Relaxed structures from a DFT study of interstitial H near the interface of HfO2/SiO2 on Si(001)

They can include metastable forms and reference structures, such as a clean host or a free molecule. Learned potentials proposed many of the starting structures, and made any amorphous part.

A periodic cell (H5Hf33O130Si122, charge -1), relaxed in r2SCAN:
290
Lattice="10.8885 0 0 0 10.8885 0 1.0762 -0.3654 37.9438" pbc="T T T"
O 2.867 2.739 0.1
O 8.327 8.115 0.157
Si 4.046 3.865 0.275
Si 9.469 9.274 0.253
Si 1.607 1.744 0.408
Si 2.013 7.059 0.372
Si 4.111 9.394 0.408
Si 7.209 6.979 0.484
Si 7.522 1.806 0.563
Si 9.193 3.585 0.595
Si 0.25 8.158 1.534
Si 2.838 0.062 1.604
Si 5.685 2.793 1.641
Si 8.495 0.025 1.705
Si 3.043 5.472 1.708
Si 5.643 8.202 1.73
Si 0.118 2.776 1.843
Si 8.317 5.393 1.783
Si 4.282 1.393 2.966
Si 9.79 6.803 2.987
Si 1.54 9.542 2.992
Si 7.044 9.577 3.035
Si 1.578 4.168 3.062
Si 4.354 6.813 3.123
Si 9.798 1.303 3.184
Si 6.939 4.112 3.152
Si 5.642 0.038 4.362
Si 8.358 2.708 4.434
Si 2.949 2.757 4.376
Si 0.226 5.502 4.422
Si 2.917 8.195 4.38
Si 8.412 8.173 4.366
Si 0.27 -0.039 4.491
Si 5.655 5.473 4.529
Si 4.294 9.563 5.741
Si 1.623 1.387 5.788
Si 6.984 1.365 5.776
Si 4.268 4.096 5.815
Si 9.752 4.099 5.755
Si 1.572 6.847 5.778
Si 7.066 6.844 5.806
Si 9.746 9.507 5.793
Si 8.372 0.005 7.108
Si 0.227 2.745 7.132
Si 5.655 2.743 7.145
Si 2.926 5.489 7.142
Si 5.67 8.229 7.122
Si 2.969 0.029 7.159
Si 8.427 5.457 7.151
Si 0.215 8.168 7.159
Si 4.331 1.391 8.528
Si 9.735 1.361 8.473
Si 1.573 4.129 8.498
Si 7.072 4.059 8.471
Si 9.748 6.825 8.541
Si 4.274 6.887 8.463
Si 1.572 9.546 8.497
Si 7.045 9.553 8.507
H 4.496 4.312 8.669
Si 5.463 5.264 9.67
Si 11.051 -0.028 9.831
Si 2.968 2.796 9.841
Si 5.701 0.026 9.867
Si 8.383 2.704 9.851
Si 11.1 5.451 9.882
Si 8.329 8.142 9.895
Si 2.951 8.215 9.858
Si 1.567 1.381 11.063
Si 6.886 6.718 11.136
Si 9.691 4.093 11.205
Si 1.597 6.825 11.216
Si 4.364 9.543 11.21
Si 7.035 1.366 11.285
Si 4.301 4.077 11.332
Si 9.69 9.518 11.256
Si 2.967 0.089 12.407
Si 11.067 2.655 12.432
Si 8.31 5.477 12.543
Si 2.965 5.516 12.627
Si 5.697 8.153 12.604
Si 11.107 8.172 12.577
Si 8.331 -0.043 12.694
Si 5.685 2.722 12.684
Si 1.524 4.041 13.722
Si 1.669 9.606 13.753
Si 4.284 1.304 13.945
Si 9.786 1.328 13.928
Si 9.719 6.804 13.92
Si 7.025 4.128 14.03
Si 4.259 6.927 14.048
Si 6.993 9.472 14.145
Si 2.626 2.515 15.068
Si 10.927 5.181 15.074
Si 0.561 0.19 15.168
Si 8.733 2.976 15.189
Si 3.28 8.77 15.227
Si 5.854 5.769 15.307
Si 5.094 10.389 15.251
Si 8.236 7.844 15.451
O 1.571 1.393 15.635
O 9.847 4.082 15.718
O 7.059 6.765 15.794
H 0.827 5.818 16.156
O 3.061 3.333 16.414
O 8.174 2.196 16.524
O 11.198 10.255 16.578
H 5.37 -0.066 16.654
O 5.11 5.406 16.721
O 2.488 8.646 16.704
O 8.911 8.105 16.949
Si 1.282 9.362 17.537
O 6.47 3.555 17.925
Si 7.857 2.724 18.012
Si 2.591 3.389 17.953
O 10.023 5.921 18.003
O 1.065 3.979 18.089
Si 5.305 4.657 18.122
Si 9.782 7.515 18.186
O 11.219 8.254 18.244
O 9.218 3.476 18.527
O 2.683 1.907 18.579
O 3.82 4.22 18.649
Si 10.497 4.501 18.64
O 1.96 10.261 18.71
O 7.452 1.508 18.976
O 5.933 5.589 19.299
Si 2.066 0.767 19.52
O 8.999 7.751 19.629
O 0.566 1.293 19.895
O 6.667 10.081 19.991
O 10.724 4.754 20.219
Si 7.534 0.556 20.258
O 9.128 0.262 20.454
Si 6.378 5.196 20.805
O 2.927 0.594 20.879
Si 10.392 1.044 21.056
O 7.823 4.546 21.092
Si 9.194 7.999 21.22
Hf 5.996 8.805 21.308
O 5.279 4.162 21.444
O 6.371 6.667 21.517
O 10.357 8.963 21.599
O 7.076 1.22 21.652
O 3.249 5.768 21.668
Hf 9.717 4.476 21.817
O 10.029 2.427 21.906
O 4.143 8.243 21.894
O 9.322 6.59 22.081
O 7.851 8.574 22.054
O 2.842 3.155 22.174
Si 3.883 4.375 22.194
O 1.544 7.706 22.156
O 11.049 0.293 22.338
Si 3.008 7.195 22.374
O 5.394 10.283 22.577
Hf 3.14 1.044 22.784
O 11.287 4.823 23.148
Hf 0.688 9.245 23.127
Hf 7.579 6.641 23.328
O 2.582 9.965 23.293
Hf 6.574 0.858 23.534
O 4.897 1.965 23.582
O 1.587 1.823 23.74
O 6.465 5.015 23.822
O 3.836 4.609 23.853
Hf 10.431 1.551 23.956
O 8.405 1.991 24.01
O 8.855 4.875 23.956
O 3.341 7.215 24.05
O 5.877 7.622 24.045
Hf 4.436 9.201 24.123
Hf 1.84 3.838 24.174
Hf 10.425 6.043 24.731
O 11.457 7.839 24.663
O 10.628 10.612 24.734
O 8.723 7.462 24.787
O 6.217 10.155 24.893
Hf 7.5 3.616 25.012
Hf 5.036 5.932 24.985
O 3.714 0.345 25.06
O 10.995 3.082 25.26
O 6.576 1.68 25.546
O 1.374 5.49 25.467
Hf 4.537 2.207 25.718
O 2.713 3.02 25.901
O 5.584 4.019 25.933
Hf 2.153 7.326 26.009
O 3.712 8.781 26.029
O 6.695 6.282 26.326
O 3.755 6.031 26.508
O 8.598 9.779 26.522
O 9.785 6.005 26.607
Hf 6.814 -0.234 26.756
O 1.452 0.783 26.847
Hf 8.294 7.595 26.781
Hf 10.518 10.428 26.789
O 7.993 3.767 26.905
O 1.278 9.129 26.868
Hf 3.017 10.482 26.903
O 9.92 1.46 27.034
Hf 0.936 2.723 27.158
O 4.688 0.9 27.352
O 6.487 8.828 27.555
Hf 6.506 4.924 27.893
O 9.97 7.956 28.017
O 1.944 6.915 28.07
O 7.263 1.143 28.19
O 10.386 3.923 28.199
O 2.236 3.802 28.317
Hf 8.874 2.505 28.378
O 4.901 3.681 28.457
Hf 3.377 5.48 28.494
O 8.02 6.182 28.547
Hf 9.952 5.864 28.75
O 5.221 6.4 28.847
O 2.769 9.732 28.867
O 10.616 10.343 28.872
Hf 0.831 8.521 28.976
Hf 5.594 1.889 29.205
O 0.921 1.877 29.343
O 7.297 3.48 29.402
Hf 5.759 8.34 29.387
O 5.407 10.5 29.661
O 3.722 1.518 29.89
O 11.067 6.944 30.107
Hf 2.352 2.981 30.2
O 9.277 1.891 30.269
O 2.9 5.121 30.378
O 7.375 8.216 30.363
Hf 3.602 10.376 30.522
Hf 10.896 0.499 30.584
O 9.536 4.677 30.732
O 4.398 8.483 30.884
O 0.915 9.37 30.883
O 5.845 2.513 31.233
Hf 7.925 3.256 31.395
O 1.938 0.866 31.599
O 1.049 3.695 31.65
Si 7.707 8.411 31.933
Si 10.571 4.513 31.954
O 3.498 3.388 32.066
O 7.065 4.939 32.064
Hf 11.162 7.877 32.142
O 9.169 7.847 32.187
O 9.876 0.102 32.271
O 2.391 7.22 32.252
O 7.46 9.958 32.307
Si 4.827 2.606 32.511
Hf 2.51 5.192 32.464
O 7.801 1.711 32.614
O 11.232 5.823 32.617
O 6.496 7.598 32.749
O 3.199 9.844 32.692
Si 8.403 0.254 32.92
O 4.254 1.118 32.865
O 4.719 5.952 32.937
Si 2.738 0.483 32.99
Hf 4.05 7.96 32.959
O 9.748 3.602 33.053
Si 6.37 5.944 33.089
O 5.44 3.319 33.839
O 11.185 8.734 33.922
O 1.917 0.785 34.307
O 2.436 5.212 34.419
O 8.255 0.076 34.54
O 7.182 5.841 34.496
Si 9.974 3.447 34.722
O 3.407 7.627 34.807
O 11.502 2.891 35.046
O 8.774 2.52 35.235
O 9.248 7.476 35.219
O 3.48 2.548 35.301
O 9.632 4.925 35.263
Si 1.95 1.965 35.438
Si 5.108 2.805 35.374
Si 2.434 6.464 35.445
Si 10.743 8.151 35.358
O 6.191 1.573 35.509
Si 8.479 6.069 35.469
Si 7.804 1.25 35.56
O 11.811 6.987 35.706
O 5.44 3.819 36.603
O 10.804 9.233 36.591
O 1.862 1.279 36.897
O 2.861 5.902 36.903
O 7.859 6.002 36.962
O 8.161 0.793 37.052
H 5.833 9.598 37.136
H 10.742 3.631 37.199
O 4.105 7.894 37.861

A periodic cell (H5Hf33O130Si122, charge -1), relaxed in r2SCAN:
290
Lattice="10.8885 0 0 0 10.8885 0 1.0762 -0.3654 37.9438" pbc="T T T"
O 2.856 2.738 0.101
O 8.321 8.119 0.157
Si 4.034 3.865 0.277
Si 9.463 9.277 0.254
Si 1.596 1.743 0.408
Si 2.008 7.057 0.367
Si 4.105 9.39 0.399
Si 7.202 6.983 0.486
Si 7.513 1.809 0.56
Si 9.183 3.588 0.59
Si 0.248 8.159 1.529
Si 2.829 0.054 1.594
Si 5.676 2.793 1.64
Si 8.484 0.03 1.704
Si 3.028 5.471 1.712
Si 5.636 8.208 1.732
Si 0.104 2.777 1.841
Si 8.309 5.395 1.781
Si 4.272 1.385 2.954
Si 9.788 6.804 2.978
Si 1.534 9.541 2.991
Si 7.04 9.582 3.039
Si 1.563 4.163 3.065
Si 4.347 6.812 3.118
Si 9.786 1.306 3.186
Si 6.925 4.119 3.15
Si 5.633 0.045 4.368
Si 2.939 2.742 4.362
Si 8.35 2.719 4.437
Si 0.21 5.5 4.427
Si 2.916 8.199 4.383
Si 8.41 8.168 4.354
Si 0.259 -0.041 4.489
Si 5.645 5.481 4.532
Si 1.61 1.384 5.782
Si 6.981 1.374 5.783
Si 4.248 4.091 5.792
Si 9.735 4.105 5.777
Si 1.549 6.862 5.774
Si 7.058 6.853 5.796
Si 9.735 9.507 5.787
Si 4.282 9.578 5.753
Si 8.371 0.009 7.109
Si 0.215 2.732 7.129
Si 5.635 2.746 7.134
Si 2.872 5.463 7.1
Si 5.682 8.247 7.101
Si 2.943 0.028 7.161
Si 8.386 5.464 7.158
Si 0.207 8.18 7.164
H 5.522 5.616 7.413
Si 4.489 6.63 8.319
Si 4.324 1.382 8.519
Si 9.731 1.359 8.48
Si 1.558 4.12 8.492
Si 6.979 4.114 8.487
Si 9.752 6.81 8.531
Si 1.6 9.51 8.515
Si 7.034 9.566 8.502
Si 11.073 -0.029 9.821
Si 8.35 2.711 9.827
Si 2.966 2.791 9.837
Si 3.033 8.102 9.757
Si 5.694 0.026 9.876
Si 5.676 5.423 9.936
Si 11.107 5.453 9.89
Si 8.368 8.176 9.875
Si 1.574 1.377 11.071
Si 9.689 4.082 11.187
Si 1.622 6.845 11.186
Si 4.338 9.508 11.165
Si 7.041 1.363 11.28
Si 4.321 4.095 11.309
Si 7.005 6.821 11.256
Si 9.716 9.534 11.264
Si 2.983 0.073 12.393
Si 11.07 2.658 12.427
Si 2.959 5.522 12.606
Si 8.365 5.462 12.587
Si 5.679 8.196 12.632
Si 11.129 8.167 12.568
Si 8.336 -0.038 12.695
Si 5.688 2.714 12.671
Si 1.534 4.04 13.716
Si 1.677 9.606 13.748
Si 4.288 1.298 13.936
Si 9.795 1.327 13.927
Si 9.757 6.817 13.944
Si 7.025 4.12 14.031
Si 4.26 6.919 14.047
Si 7.006 9.486 14.162
Si 2.633 2.512 15.063
Si 10.95 5.178 15.086
Si 0.568 0.187 15.164
Si 8.741 2.973 15.19
Si 3.285 8.768 15.226
Si 5.86 5.767 15.306
Si 5.098 10.394 15.256
Si 8.245 7.845 15.457
O 1.577 1.391 15.63
O 9.854 4.084 15.71
O 7.068 6.761 15.788
H 0.857 5.792 16.175
O 3.062 3.33 16.411
O 8.183 2.195 16.526
O 11.202 10.253 16.574
H 5.361 -0.06 16.661
O 5.117 5.406 16.721
O 2.493 8.647 16.702
O 8.909 8.106 16.959
Si 1.286 9.362 17.536
O 6.474 3.553 17.922
Si 7.862 2.724 18.013
Si 2.594 3.386 17.952
O 10.029 5.921 18.002
O 1.068 3.976 18.093
Si 5.309 4.655 18.122
Si 9.786 7.514 18.191
O 11.224 8.254 18.243
O 9.221 3.477 18.528
O 2.686 1.905 18.578
O 3.824 4.218 18.645
Si 10.501 4.501 18.644
O 1.962 10.26 18.709
O 7.457 1.506 18.977
O 5.936 5.586 19.299
Si 2.068 0.767 19.521
O 9.004 7.748 19.633
O 0.567 1.292 19.894
O 6.669 10.08 19.991
O 10.726 4.756 20.222
Si 7.535 0.555 20.259
O 9.129 0.262 20.457
Si 6.378 5.196 20.806
O 2.928 0.594 20.88
Si 10.394 1.044 21.057
O 7.824 4.545 21.093
Si 9.194 7.998 21.224
Hf 5.996 8.805 21.31
O 5.278 4.162 21.444
O 6.372 6.667 21.517
O 10.356 8.965 21.602
O 7.076 1.221 21.652
O 3.248 5.769 21.667
Hf 9.717 4.476 21.82
O 10.031 2.427 21.906
O 4.143 8.243 21.891
O 9.322 6.59 22.085
O 7.851 8.573 22.055
O 2.841 3.155 22.174
Si 3.882 4.375 22.194
O 1.544 7.707 22.156
O 11.053 0.294 22.339
Si 3.008 7.195 22.373
O 5.394 10.282 22.578
Hf 3.139 1.045 22.786
O 11.286 4.824 23.149
Hf 0.688 9.246 23.129
Hf 7.578 6.642 23.329
O 2.582 9.965 23.293
Hf 6.573 0.859 23.535
O 4.897 1.966 23.582
O 1.587 1.824 23.742
O 6.464 5.015 23.822
O 3.834 4.61 23.853
Hf 10.431 1.552 23.957
O 8.404 1.991 24.01
O 8.854 4.875 23.957
O 3.34 7.216 24.049
O 5.876 7.623 24.044
Hf 4.436 9.202 24.125
Hf 1.84 3.838 24.176
Hf 10.423 6.044 24.732
O 11.456 7.84 24.664
O 10.627 10.612 24.734
O 8.722 7.463 24.787
O 6.215 10.156 24.894
Hf 7.499 3.617 25.012
Hf 5.035 5.933 24.985
O 3.712 0.346 25.06
O 10.993 3.082 25.261
O 6.575 1.681 25.546
O 1.373 5.491 25.468
Hf 4.536 2.208 25.719
O 2.712 3.021 25.902
O 5.583 4.02 25.932
Hf 2.151 7.327 26.01
O 3.711 8.782 26.03
O 6.693 6.282 26.325
O 3.754 6.032 26.507
O 8.595 9.781 26.522
O 9.784 6.006 26.608
Hf 6.812 -0.232 26.757
O 1.449 0.784 26.846
Hf 8.292 7.596 26.782
Hf 10.515 10.429 26.79
O 7.991 3.768 26.905
O 1.276 9.13 26.868
Hf 3.015 10.483 26.904
O 9.917 1.461 27.034
Hf 0.933 2.723 27.16
O 4.686 0.9 27.352
O 6.485 8.829 27.555
Hf 6.504 4.925 27.892
O 9.967 7.958 28.016
O 1.943 6.916 28.07
O 7.26 1.145 28.191
O 10.384 3.924 28.199
O 2.233 3.802 28.317
Hf 8.871 2.506 28.378
O 4.898 3.681 28.455
Hf 3.374 5.481 28.494
O 8.017 6.184 28.547
Hf 9.949 5.864 28.75
O 5.219 6.4 28.846
O 2.766 9.734 28.867
O 10.613 10.344 28.872
Hf 0.828 8.522 28.977
Hf 5.591 1.89 29.206
O 0.918 1.877 29.341
O 7.294 3.482 29.401
Hf 5.754 8.341 29.387
O 5.404 10.502 29.661
O 3.718 1.52 29.889
O 11.064 6.945 30.106
Hf 2.347 2.982 30.2
O 9.275 1.893 30.269
O 2.898 5.122 30.377
O 7.37 8.215 30.363
Hf 3.599 10.378 30.523
Hf 10.892 0.5 30.584
O 9.53 4.68 30.731
O 4.394 8.485 30.883
O 0.91 9.371 30.883
O 5.84 2.517 31.232
Hf 7.92 3.258 31.396
O 1.934 0.869 31.597
O 1.043 3.698 31.648
Si 7.702 8.411 31.933
Si 10.566 4.516 31.953
O 3.491 3.389 32.066
O 7.06 4.941 32.064
Hf 11.157 7.88 32.144
O 9.164 7.848 32.186
O 9.87 0.103 32.27
O 2.386 7.222 32.251
O 7.455 9.959 32.304
Si 4.821 2.608 32.511
Hf 2.505 5.194 32.463
O 7.795 1.712 32.611
O 11.226 5.825 32.616
O 6.491 7.599 32.749
O 3.194 9.846 32.691
Si 8.397 0.255 32.918
O 4.249 1.119 32.863
O 4.713 5.954 32.936
Si 2.732 0.485 32.989
Hf 4.043 7.962 32.96
O 9.74 3.605 33.051
Si 6.364 5.946 33.089
O 5.432 3.321 33.839
O 11.178 8.736 33.922
O 1.909 0.787 34.306
O 2.428 5.212 34.416
O 8.247 0.077 34.537
O 7.174 5.844 34.497
Si 9.966 3.449 34.721
O 3.399 7.627 34.806
O 11.493 2.891 35.043
O 8.765 2.522 35.231
O 9.241 7.478 35.218
O 3.471 2.549 35.3
O 9.624 4.927 35.262
Si 1.941 1.966 35.437
Si 5.099 2.806 35.374
Si 2.426 6.463 35.444
Si 10.736 8.153 35.359
O 6.182 1.574 35.507
Si 8.471 6.072 35.47
Si 7.796 1.251 35.557
O 11.804 6.988 35.704
O 5.429 3.818 36.604
O 10.798 9.235 36.591
O 1.852 1.28 36.896
O 2.851 5.897 36.9
O 8.152 0.794 37.049
O 7.851 6.007 36.963
H 5.828 9.596 37.128
H 10.734 3.634 37.195
O 4.11 7.882 37.85

A periodic cell (H5Hf33O130Si122, charge -1), relaxed in r2SCAN:
290
Lattice="10.8885 0 0 0 10.8885 0 1.0762 -0.3654 37.9438" pbc="T T T"
O 2.858 2.734 0.102
O 8.32 8.115 0.156
Si 4.035 3.862 0.28
Si 9.461 9.274 0.255
Si 1.597 1.742 0.412
Si 2.005 7.055 0.367
Si 4.102 9.391 0.402
Si 7.205 6.977 0.487
Si 7.517 1.809 0.556
Si 9.186 3.587 0.59
Si 0.245 8.154 1.531
Si 2.828 0.056 1.603
Si 5.678 2.785 1.639
Si 8.489 0.035 1.7
Si 3.019 5.466 1.709
Si 5.634 8.203 1.726
Si 0.105 2.774 1.846
Si 8.314 5.393 1.785
Si 4.274 1.385 2.968
Si 9.799 6.793 2.986
Si 1.53 9.539 2.991
Si 7.034 9.592 3.022
Si 6.939 4.1 3.147
Si 1.551 4.172 3.076
Si 4.335 6.811 3.107
Si 9.779 1.312 3.192
Si 8.412 8.183 4.323
Si 5.628 0.031 4.375
Si 2.93 2.748 4.37
Si 2.918 8.201 4.378
Si 0.257 -0.04 4.485
Si 8.375 2.74 4.458
Si 0.187 5.474 4.46
Si 5.644 5.472 4.497
Si 7.045 6.872 5.727
Si 1.6 1.389 5.786
Si 6.992 1.368 5.761
Si 4.263 4.089 5.793
Si 1.572 6.844 5.761
Si 4.288 9.549 5.771
Si 9.736 9.498 5.782
Si 9.659 4.172 5.859
Si 2.946 0.029 7.145
Si 8.363 0 7.104
Si 5.641 2.715 7.126
Si 11.083 2.755 7.104
Si 2.913 5.477 7.126
Si 0.226 8.164 7.148
Si 5.683 8.176 7.132
Si 8.208 5.638 7.328
H 7.17 6.641 8.258
Si 4.315 1.375 8.516
Si 9.736 1.356 8.461
Si 6.986 4.029 8.521
Si 1.571 4.104 8.477
Si 4.31 6.804 8.482
Si 1.579 9.533 8.491
Si 7.04 9.538 8.495
Si 9.798 6.831 8.557
Si 11.062 -0.026 9.826
Si 8.361 2.677 9.848
Si 2.965 2.786 9.832
Si 2.957 8.173 9.842
Si 5.705 0.022 9.855
Si 5.662 5.441 9.851
Si 11.128 5.437 9.879
Si 8.379 8.173 9.871
Si 1.57 1.379 11.066
Si 9.69 4.083 11.182
Si 1.597 6.82 11.222
Si 6.998 6.812 11.214
Si 4.361 9.532 11.188
Si 7.034 1.348 11.291
Si 4.322 4.115 11.274
Si 9.702 9.539 11.271
Si 2.974 0.082 12.398
Si 11.067 2.657 12.427
Si 2.969 5.511 12.616
Si 8.346 5.461 12.57
Si 5.69 8.177 12.628
Si 11.115 8.177 12.577
Si 8.337 -0.038 12.709
Si 5.679 2.728 12.653
Si 1.528 4.039 13.718
Si 1.677 9.605 13.752
Si 4.287 1.309 13.931
Si 9.794 1.331 13.933
Si 9.74 6.814 13.933
Si 7.021 4.117 14.024
Si 4.262 6.918 14.05
Si 7.005 9.48 14.16
Si 2.629 2.512 15.065
Si 10.939 5.182 15.079
Si 0.567 0.187 15.168
Si 8.736 2.975 15.19
Si 3.286 8.771 15.227
Si 5.098 10.399 15.248
Si 5.861 5.764 15.307
Si 8.242 7.842 15.458
O 1.579 1.387 15.635
O 9.844 4.091 15.709
O 7.069 6.756 15.791
H 0.841 5.808 16.165
O 3.064 3.331 16.41
O 8.177 2.197 16.524
O 11.202 10.251 16.577
H 5.367 -0.057 16.652
O 5.117 5.401 16.72
O 2.495 8.649 16.703
O 8.912 8.104 16.956
Si 1.287 9.361 17.538
O 6.473 3.551 17.928
Si 7.861 2.722 18.014
Si 2.593 3.386 17.951
O 10.028 5.919 18.004
O 1.068 3.977 18.087
Si 5.309 4.654 18.124
Si 9.787 7.513 18.191
O 11.226 8.251 18.242
O 9.222 3.475 18.525
O 2.685 1.905 18.576
O 3.822 4.219 18.645
Si 10.501 4.499 18.643
O 1.963 10.261 18.71
O 7.459 1.502 18.974
O 5.935 5.588 19.299
Si 2.068 0.767 19.522
O 9.004 7.75 19.632
O 0.568 1.292 19.894
O 6.67 10.078 19.991
O 10.728 4.751 20.221
Si 7.537 0.552 20.259
O 9.131 0.26 20.456
Si 6.38 5.196 20.805
O 2.93 0.594 20.879
Si 10.395 1.044 21.058
O 7.826 4.544 21.088
Si 9.196 7.998 21.223
Hf 5.998 8.805 21.311
O 5.28 4.162 21.442
O 6.375 6.667 21.516
O 10.359 8.964 21.6
O 7.077 1.219 21.651
O 3.249 5.768 21.666
Hf 9.719 4.475 21.82
O 10.031 2.426 21.906
O 4.144 8.242 21.888
O 9.323 6.589 22.082
O 7.854 8.574 22.055
O 2.843 3.154 22.173
Si 3.884 4.374 22.194
O 1.545 7.705 22.155
O 11.053 0.293 22.339
Si 3.01 7.195 22.372
O 5.394 10.283 22.577
Hf 3.142 1.044 22.786
O 11.288 4.822 23.148
Hf 0.69 9.245 23.128
Hf 7.58 6.641 23.33
O 2.584 9.964 23.292
Hf 6.575 0.858 23.535
O 4.899 1.966 23.582
O 1.588 1.823 23.741
O 6.466 5.015 23.821
O 3.836 4.61 23.852
Hf 10.433 1.55 23.958
O 8.406 1.99 24.009
O 8.856 4.874 23.955
O 3.343 7.216 24.048
O 5.877 7.623 24.042
Hf 4.437 9.202 24.125
Hf 1.842 3.837 24.175
Hf 10.425 6.042 24.733
O 11.458 7.838 24.663
O 10.629 10.611 24.733
O 8.725 7.461 24.787
O 6.218 10.155 24.893
Hf 7.5 3.616 25.012
Hf 5.037 5.932 24.984
O 3.715 0.345 25.059
O 10.995 3.081 25.26
O 6.577 1.68 25.546
O 1.375 5.49 25.467
Hf 4.538 2.206 25.72
O 2.714 3.019 25.901
O 5.584 4.019 25.931
Hf 2.154 7.325 26.01
O 3.713 8.781 26.03
O 6.696 6.281 26.323
O 3.756 6.031 26.506
O 8.598 9.779 26.522
O 9.786 6.005 26.607
Hf 6.814 -0.234 26.757
O 1.452 0.782 26.845
Hf 8.294 7.595 26.783
Hf 10.518 10.428 26.79
O 7.993 3.767 26.904
O 1.278 9.128 26.867
Hf 3.017 10.481 26.905
O 9.919 1.46 27.033
Hf 0.936 2.722 27.16
O 4.689 0.898 27.351
O 6.487 8.828 27.555
Hf 6.506 4.923 27.892
O 9.969 7.955 28.017
O 1.946 6.915 28.069
O 7.263 1.143 28.191
O 10.386 3.923 28.198
O 2.236 3.801 28.316
Hf 8.873 2.504 28.378
O 4.901 3.679 28.453
Hf 3.377 5.479 28.494
O 8.019 6.183 28.546
Hf 9.951 5.863 28.752
O 5.221 6.398 28.845
O 2.768 9.733 28.867
O 10.616 10.343 28.871
Hf 0.831 8.52 28.977
Hf 5.594 1.888 29.207
O 0.92 1.876 29.339
O 7.296 3.48 29.401
Hf 5.756 8.339 29.387
O 5.407 10.501 29.662
O 3.721 1.519 29.888
O 11.068 6.943 30.105
Hf 2.35 2.981 30.2
O 9.278 1.892 30.268
O 2.901 5.12 30.376
O 7.372 8.211 30.362
Hf 3.602 10.376 30.523
Hf 10.895 0.499 30.584
O 9.533 4.679 30.73
O 4.396 8.483 30.882
O 0.913 9.37 30.882
O 5.841 2.516 31.232
Hf 7.923 3.257 31.396
O 1.936 0.868 31.597
O 1.045 3.697 31.646
Si 7.704 8.408 31.932
Si 10.568 4.514 31.953
O 3.493 3.387 32.065
O 7.062 4.94 32.064
Hf 11.16 7.878 32.145
O 2.388 7.22 32.25
O 9.166 7.846 32.184
O 9.872 0.101 32.268
O 7.458 9.957 32.3
Si 4.823 2.607 32.511
Hf 2.507 5.193 32.462
O 7.797 1.709 32.608
O 11.229 5.824 32.615
O 6.493 7.597 32.749
O 3.196 9.845 32.69
Si 8.399 0.253 32.916
O 4.251 1.117 32.862
O 4.715 5.952 32.935
Si 2.735 0.483 32.99
O 9.743 3.602 33.049
Hf 4.046 7.96 32.96
Si 6.366 5.944 33.09
O 5.434 3.32 33.84
O 11.178 8.735 33.922
O 1.912 0.783 34.307
O 2.431 5.21 34.415
O 8.248 0.074 34.535
O 7.176 5.84 34.498
Si 9.969 3.446 34.719
O 3.4 7.626 34.804
O 11.496 2.889 35.042
O 8.767 2.518 35.228
O 9.242 7.475 35.217
O 3.474 2.546 35.3
O 9.626 4.924 35.26
Si 1.944 1.963 35.439
Si 5.102 2.804 35.376
Si 2.427 6.462 35.442
Si 10.736 8.15 35.359
O 6.184 1.571 35.505
Si 8.473 6.068 35.47
Si 7.798 1.248 35.555
O 11.804 6.985 35.7
O 5.431 3.814 36.606
O 10.799 9.231 36.591
O 1.854 1.278 36.898
O 2.852 5.898 36.897
O 8.157 0.791 37.045
O 7.855 5.999 36.963
H 5.821 9.6 37.13
H 10.742 3.637 37.197
O 4.101 7.887 37.854
